Relaxed crystal structures

Pr3Si2O8Cl (C2/c), relaxed in r2SCAN:
{"group": "C2/c", "cell": {"a": 14.267, "b": 6.47, "c": 8.824, "beta": 98.3}, "sites": [["Pr", "4e", 0, 0.071, 0.25], ["Pr", "8f", 0.1861, 0.3946, 0.6718], ["Si", "8f", 0.1584, 0.0539, 0.0263], ["O", "8f", 0.0777, 0.1245, 0.5337], ["O", "8f", 0.1457, 0.2359, 0.147], ["O", "8f", 0.1543, 0.1141, 0.8474], ["O", "8f", 0.239, 0.4416, 0.419], ["Cl", "4e", 0, 0.5232, 0.25]]}

CaTiSiO5 (C2/c), relaxed in r2SCAN:
{"group": "C2/c", "cell": {"a": 6.574, "b": 8.695, "c": 7.036, "beta": 113.81}, "sites": [["Ca", "4e", 0, 0.3295, 0.25], ["Ti", "4a", 0, 0, 0], ["Si", "4e", 0, 0.6809, 0.25], ["O", "4e", 0, 0.0702, 0.25], ["O", "8f", 0.1013, 0.2126, 0.6169], ["O", "8f", 0.1854, 0.4354, 0.9102]]}

Cd3Sc2Si3O12 (Ia-3d), relaxed in r2SCAN:
{"group": "Ia-3d", "cell": {"a": 12.207}, "sites": [["Cd", "24c", 0.125, 0, 0.25], ["Sc", "16a", 0, 0, 0], ["Si", "24d", 0.375, 0, 0.25], ["O", "96h", 0.0399, 0.0506, 0.6586]]}

Ca3Fe2Si3O12 (Ia-3d), relaxed in r2SCAN:
{"group": "Ia-3d", "cell": {"a": 12.057}, "sites": [["Ca", "24c", 0.125, 0, 0.25], ["Fe", "16a", 0, 0, 0], ["Si", "24d", 0.375, 0, 0.25], ["O", "96h", 0.0394, 0.0491, 0.6556]]}

Ca3In2Si3O12 (Ia-3d), relaxed in r2SCAN:
{"group": "Ia-3d", "cell": {"a": 12.329}, "sites": [["Ca", "24c", 0.125, 0, 0.25], ["In", "16a", 0, 0, 0], ["Si", "24d", 0.375, 0, 0.25], ["O", "96h", 0.0404, 0.0529, 0.6611]]}

Li2O (Fm-3m), no spin, relaxed in r2SCAN:
{"group": "Fm-3m", "cell": {"a": 4.584}, "sites": [["O", "4a", 0, 0, 0], ["Li", "8c", 0.25, 0.25, 0.25]]}
